Relaxed structures: Cs2AgF5

In Cs2AgF5, a fraction x of the Cs atoms was replaced by K. Every composition used one cell of 8 atoms with 2 of these sites, and the atoms and the lattice relaxed.

Cs2AgF5 (P4/mmm), relaxed in HSE06 (our DFT code):
{"group": "P4/mmm", "cell": {"a": 6.225, "c": 4.823}, "sites": [["Ag", "1a", 0, 0, 0], ["Cs", "2e", 0, 0.5, 0.5], ["F", "1b", 0, 0, 0.5], ["F", "4j", 0.2195, 0.2195, 0]]}

Cs2AgF5 (P4/mmm), relaxed in HSE12s (our DFT code):
{"group": "P4/mmm", "cell": {"a": 6.198, "c": 4.784}, "sites": [["Ag", "1a", 0, 0, 0], ["Cs", "2e", 0, 0.5, 0.5], ["F", "1b", 0, 0, 0.5], ["F", "4j", 0.2184, 0.2184, 0]]}

Cs2AgF5 (P4/mmm), relaxed in LDA (SIESTA):
{"group": "P4/mmm", "cell": {"a": 6.058, "c": 4.331}, "sites": [["Ag", "1a", 0, 0, 0], ["Cs", "2e", 0, 0.5, 0.5], ["F", "1b", 0, 0, 0.5], ["F", "4j", 0.2339, 0.2339, 0]]}

CsKAgF5 (Pmmm), unstable to distortion according to a learned potential, relaxed in PBEsol (our DFT code):
{"group": "Pmmm", "cell": {"a": 4.338, "b": 5.79, "c": 6.364}, "sites": [["Ag", "1a", 0, 0, 0], ["Cs", "1d", 0.5, 0, 0.5], ["F", "1b", 0.5, 0, 0], ["F", "4u", 0, 0.2476, 0.2199], ["K", "1f", 0.5, 0.5, 0]]}

CsKAgF5 (Pmmm), unstable to distortion according to a learned potential, relaxed in HSE06 (our DFT code) (doubtful: it relaxed to a cell whose proportions differ from the given one's by over 8%):
{"group": "Pmmm", "cell": {"a": 4.716, "b": 5.708, "c": 6.301}, "sites": [["Ag", "1a", 0, 0, 0], ["Cs", "1d", 0.5, 0, 0.5], ["F", "1b", 0.5, 0, 0], ["F", "4u", 0, 0.2396, 0.2165], ["K", "1f", 0.5, 0.5, 0]]}

CsKAgF5 (Pmmm), unstable to distortion according to a learned potential, relaxed in HSE12s (our DFT code) (doubtful: it relaxed to a cell whose proportions differ from the given one's by over 8%):
{"group": "Pmmm", "cell": {"a": 4.68, "b": 5.677, "c": 6.275}, "sites": [["Ag", "1a", 0, 0, 0], ["Cs", "1d", 0.5, 0, 0.5], ["F", "1b", 0.5, 0, 0], ["F", "4u", 0, 0.2386, 0.2155], ["K", "1f", 0.5, 0.5, 0]]}

CsKAgF5 (Pmmm), unstable to distortion according to a learned potential, relaxed in LDA (SIESTA):
{"group": "Pmmm", "cell": {"a": 4.213, "b": 5.556, "c": 6.134}, "sites": [["Ag", "1a", 0, 0, 0], ["Cs", "1d", 0.5, 0, 0.5], ["F", "1b", 0.5, 0, 0], ["F", "4u", 0, 0.2608, 0.2274], ["K", "1f", 0.5, 0.5, 0]]}

K2AgF5 (P4/mmm), unstable to distortion according to a learned potential, relaxed in PBEsol (our DFT code):
{"group": "P4/mmm", "cell": {"a": 5.832, "c": 4.261}, "sites": [["Ag", "1a", 0, 0, 0], ["F", "1b", 0, 0, 0.5], ["F", "4j", 0.243, 0.243, 0], ["K", "2e", 0, 0.5, 0.5]]}

K2AgF5 (P4/mmm), unstable to distortion according to a learned potential, relaxed in HSE06 (our DFT code) (doubtful: it relaxed to a cell whose proportions differ from the given one's by over 8%):
{"group": "P4/mmm", "cell": {"a": 5.761, "c": 4.62}, "sites": [["Ag", "1a", 0, 0, 0], ["F", "1b", 0, 0, 0.5], ["F", "4j", 0.237, 0.237, 0], ["K", "2e", 0, 0.5, 0.5]]}

K2AgF5 (P4/mmm), unstable to distortion according to a learned potential, relaxed in HSE12s (our DFT code) (doubtful: it relaxed to a cell whose proportions differ from the given one's by over 8%):
{"group": "P4/mmm", "cell": {"a": 5.731, "c": 4.587}, "sites": [["Ag", "1a", 0, 0, 0], ["F", "1b", 0, 0, 0.5], ["F", "4j", 0.2361, 0.2361, 0], ["K", "2e", 0, 0.5, 0.5]]}

K2AgF5 (P4/mmm), unstable to distortion according to a learned potential, relaxed in LDA (SIESTA):
{"group": "P4/mmm", "cell": {"a": 5.579, "c": 4.158}, "sites": [["Ag", "1a", 0, 0, 0], ["F", "1b", 0, 0, 0.5], ["F", "4j", 0.2544, 0.2544, 0], ["K", "2e", 0, 0.5, 0.5]]}
